Relaxed surfaces of V8Cr (I4/mmm)

Miller indices refer to the conventional cell with roughly a = 9.0 Å, c = 3.0 Å. A slab's termination, or an adsorbate's site, needn't be the most stable one. Unless it was free, the lattice is the bulk crystal's, which may come from another functional.

A (110) slab (4 Cr and 32 V atoms), relaxed in r2SCAN:
36
Lattice="5.9234 0 0 1.6678 6.3175 0 0 0 25.0972" pbc="T T F"
V 1.329 2.079 7.333
V 4.291 2.079 7.333
V 2.822 4.259 7.335
V 5.783 4.259 7.335
V 2.73 0.008 7.476
V 5.691 0.008 7.476
Cr 1.227 0.005 9.418
Cr 4.189 0.005 9.418
V 2.775 2.075 9.402
V 5.737 2.075 9.402
V 1.351 4.259 9.393
V 4.313 4.259 9.393
V 2.692 0.007 11.453
V 5.654 0.007 11.453
V 1.278 2.116 11.5
V 4.239 2.116 11.5
V 2.813 4.204 11.503
V 5.774 4.204 11.503
V 2.737 2.114 13.595
V 5.699 2.114 13.595
V 1.31 4.202 13.598
V 4.272 4.202 13.598
V 2.857 6.311 13.644
V 5.819 6.311 13.644
V 1.236 2.059 15.704
V 4.198 2.059 15.704
V 2.774 4.243 15.695
V 5.736 4.243 15.695
Cr 4.322 6.313 15.679
Cr 7.284 6.313 15.679
V 2.82 6.31 17.621
V 5.782 6.31 17.621
V 2.728 2.059 17.762
V 5.689 2.059 17.762
V 1.259 4.239 17.764
V 4.22 4.239 17.764

A (100) slab (6 Cr and 48 V atoms), relaxed in r2SCAN:
54
Lattice="5.9234 0 0 0 8.9345 0 0 0 26.4612" pbc="T T F"
V 2.717 0 7.327
V 5.679 0 7.327
V 2.705 3.059 7.42
V 5.667 3.059 7.42
V 2.705 5.876 7.42
V 5.667 5.876 7.42
V 1.233 1.513 8.743
V 4.195 1.513 8.743
V 1.233 7.422 8.743
V 4.195 7.422 8.743
Cr 1.222 4.467 8.796
Cr 4.183 4.467 8.796
V 2.704 0 10.215
V 5.666 0 10.215
V 2.699 3 10.233
V 5.66 3 10.233
V 2.699 5.934 10.233
V 5.66 5.934 10.233
V 1.184 1.453 11.795
V 4.145 1.453 11.795
V 1.171 4.467 11.778
V 4.133 4.467 11.778
V 1.184 7.481 11.795
V 4.145 7.481 11.795
Cr 2.588 0 13.231
Cr 5.549 0 13.231
V 2.588 2.969 13.231
V 5.549 2.969 13.231
V 2.588 5.965 13.231
V 5.549 5.965 13.231
V 1.03 1.453 14.667
V 3.992 1.453 14.667
V 1.043 4.467 14.683
V 4.004 4.467 14.683
V 1.03 7.481 14.667
V 3.992 7.481 14.667
V 2.472 0 16.246
V 5.433 0 16.246
V 2.477 3 16.229
V 5.438 3 16.229
V 2.477 5.934 16.229
V 5.438 5.934 16.229
V 0.981 1.513 17.718
V 3.943 1.513 17.718
Cr 0.992 4.467 17.665
Cr 3.954 4.467 17.665
V 0.981 7.422 17.718
V 3.943 7.422 17.718
V 2.47 3.059 19.041
V 5.432 3.059 19.041
V 2.47 5.876 19.041
V 5.432 5.876 19.041
V 2.458 0 19.134
V 5.42 0 19.134

A (301) slab (6 Cr and 48 V atoms), relaxed in r2SCAN:
54
Lattice="7.6172 0 0 2.3774 7.2367 0 0 0 25.3347" pbc="T T F"
V 3.342 2.42 7.35
V 6.619 4.792 7.341
V 2.522 0.017 7.408
V 0.803 2.391 7.408
V 5.882 2.367 7.427
V 4.085 4.849 7.427
V 9.175 4.783 7.394
V 7.408 7.224 7.394
Cr 9.97 7.219 7.398
Cr 1.647 1.193 9.457
V 4.15 1.207 9.49
V 6.744 1.208 9.487
V 2.442 3.566 9.49
V 4.984 3.608 9.469
V 7.518 3.602 9.458
V 3.253 6.03 9.487
V 5.769 6.018 9.458
V 8.303 6.012 9.467
V 2.525 0.042 11.575
V 0.827 2.385 11.575
Cr 3.303 2.392 11.602
V 5.801 2.402 11.618
V 4.092 4.762 11.618
V 6.637 4.806 11.587
V 9.177 4.805 11.589
V 7.429 7.219 11.589
V 9.969 7.218 11.608
V 1.636 1.185 13.747
V 4.181 1.229 13.717
V 6.714 1.186 13.746
V 2.472 3.589 13.717
Cr 4.97 3.598 13.733
V 3.222 6.008 13.746
V 8.298 6.009 13.726
V 7.446 3.605 13.76
V 5.749 5.949 13.76
V 5.831 2.424 15.845
V 4.123 4.783 15.845
V 9.147 4.782 15.848
V 7.398 7.197 15.848
V 3.29 2.382 15.866
V 8.373 2.388 15.877
Cr 6.626 4.798 15.878
V 4.882 7.209 15.877
V 9.965 7.215 15.868
V 4.188 1.141 17.907
V 6.715 1.207 17.941
V 2.391 3.623 17.907
V 7.47 3.599 17.927
V 3.243 6.003 17.941
V 5.751 5.974 17.927
Cr 8.298 6.008 17.937
V 1.655 1.198 17.993
V 4.931 3.57 17.985

A (310) slab (8 Cr and 64 V atoms), relaxed in r2SCAN with the first 24 atoms held:
72
Lattice="5.9234 0 0 1.6678 14.1266 0 0 0 24.9606" pbc="T T F"
V 2.702 9.465 11.016
V 5.664 9.465 11.016
V 4.256 14.119 11.05
V 7.217 14.119 11.05
V 1.18 4.725 11.11
V 4.141 4.725 11.11
V 2.702 12.227 11.937
V 5.664 12.227 11.937
V 2.588 2.833 11.997
V 5.549 2.833 11.997
V 1.18 7.487 12.03
V 4.141 7.487 12.03
V 1.053 0.944 12.931
V 4.015 0.944 12.931
Cr 2.588 5.651 12.936
Cr 5.549 5.651 12.936
V 4.122 10.358 12.941
V 7.084 10.358 12.941
V 1.034 3.815 13.842
V 3.996 3.815 13.842
V 2.588 8.468 13.875
V 5.549 8.468 13.875
V 4.141 13.201 13.935
V 7.103 13.201 13.935
Cr 1.159 3.021 7.196
Cr 4.12 3.021 7.196
V 4.323 12.347 7.348
V 7.285 12.347 7.348
V 2.813 7.735 7.376
V 5.775 7.735 7.376
V 2.661 0.885 8.201
V 5.623 0.885 8.201
V 1.314 5.646 8.229
V 4.276 5.646 8.229
V 2.862 10.4 8.325
V 5.823 10.4 8.325
V 2.714 3.781 9.22
V 5.675 3.781 9.22
V 1.303 8.456 9.192
V 4.265 8.456 9.192
V 2.811 13.105 9.198
V 5.773 13.105 9.198
V 1.14 1.894 10.071
V 4.102 1.894 10.071
V 2.727 6.589 10.104
V 5.688 6.589 10.104
Cr 4.24 11.291 10.094
Cr 7.202 11.291 10.094
V 2.495 1.871 14.839
V 5.457 1.871 14.839
V 1.06 6.562 14.777
V 4.022 6.562 14.777
V 2.597 11.294 14.865
V 5.558 11.294 14.865
Cr 2.653 14.118 15.728
Cr 5.615 14.118 15.728
V 2.493 4.716 15.75
V 5.454 4.716 15.75
V 4.029 9.421 15.761
V 6.99 9.421 15.761
V 0.966 2.752 16.716
V 3.927 2.752 16.716
V 2.523 7.483 16.69
V 5.485 7.483 16.69
V 4.069 12.197 16.693
V 7.031 12.197 16.693
V 2.479 0.647 17.38
V 5.441 0.647 17.38
V 1.009 5.514 17.517
V 3.97 5.514 17.517
V 2.505 10.18 17.574
V 5.467 10.18 17.574

A (101) slab (4 Cr and 32 V atoms, net moment 2.1 μB), relaxed in r2SCAN with the first 12 atoms held:
36
Lattice="6.534 0 0 0.4256 6.5201 0 0 0 24.7397" pbc="T T F"
V 4.652 0.231 10.959
V 2.618 2.452 10.992
V 0.534 4.627 10.959
V 2.236 0.043 11.91
V 0.188 2.228 11.91
Cr 4.692 4.395 11.91
V 6.766 6.338 12.829
V 4.306 2.04 12.862
V 2.316 4.164 12.862
V 6.312 3.919 13.733
V 4.322 6.043 13.733
V 1.862 1.744 13.766
V 1.435 1.345 7.376
V 5.987 3.554 7.36
V 3.937 5.743 7.36
V 5.432 1.06 8.173
V 3.394 3.179 8.205
V 1.411 5.351 8.173
V 2.971 0.735 9.138
V 0.927 2.917 9.138
Cr 5.425 5.082 9.108
V 0.535 0.502 9.989
V 5.033 2.691 10.035
V 3.013 4.847 10.035
V 5.991 1.531 14.722
Cr 3.947 3.697 14.737
V 1.918 5.879 14.722
V 3.575 1.302 15.578
V 1.532 3.483 15.578
V 6.046 5.664 15.601
V 1.119 1.048 16.58
V 5.591 3.223 16.551
V 3.58 5.37 16.551
V 5.103 0.711 17.392
V 1.041 5.046 17.392
Cr 3.149 2.95 17.499

A (211) slab (6 Cr and 48 V atoms, net moment 3.6 μB), relaxed in r2SCAN with the first 18 atoms held:
54
Lattice="6.534 0 0 -1.0864 7.5393 0 0 0 28.1742" pbc="T T F"
Cr 5.778 1.563 12.1
V 5.408 4.02 12.122
V 5.062 6.645 12.079
V 3.402 2.107 12.915
V 2.991 4.593 12.905
V 2.618 7.111 12.908
V 1.275 0.096 13.696
V 0.864 2.582 13.685
V 0.562 5.117 13.692
V 5.392 0.669 14.479
Cr 5.022 3.126 14.5
V 4.652 5.583 14.521
V 2.948 1.134 15.308
V 2.646 3.669 15.315
V 2.236 6.156 15.304
V 0.519 1.658 16.095
V 0.108 4.145 16.085
V -0.194 6.68 16.091
V 0.062 3.275 7.39
Cr -0.385 5.785 7.404
V 0.394 0.786 7.568
V 4.446 1.398 8.084
V 3.727 6.407 8.134
V 4.15 3.946 8.163
V 1.305 7.014 8.925
V 2.047 1.984 8.99
V 1.666 4.449 8.961
V 6.153 2.461 9.718
V 5.788 4.993 9.745
Cr 5.425 7.507 9.702
V 4.129 0.511 10.512
V 3.74 3.003 10.49
V 3.355 5.51 10.463
V 1.628 1.019 11.335
V 1.313 3.537 11.333
V 0.939 6.053 11.318
V 4.639 2.245 16.846
Cr 4.274 4.712 16.886
V 3.922 7.194 16.867
V 2.567 0.214 17.719
V 2.197 2.716 17.717
V 1.877 5.225 17.701
V 0.127 0.731 18.467
V -0.216 3.233 18.524
V -0.586 5.74 18.476
V 4.245 1.256 19.245
V 3.902 3.759 19.213
Cr 3.521 6.272 19.246
V 1.785 1.758 20.065
V 1.502 4.331 20.093
V 1.125 6.911 20.05
V 5.527 4.92 20.733
V 5.878 2.416 20.817
V 5.112 7.451 20.751
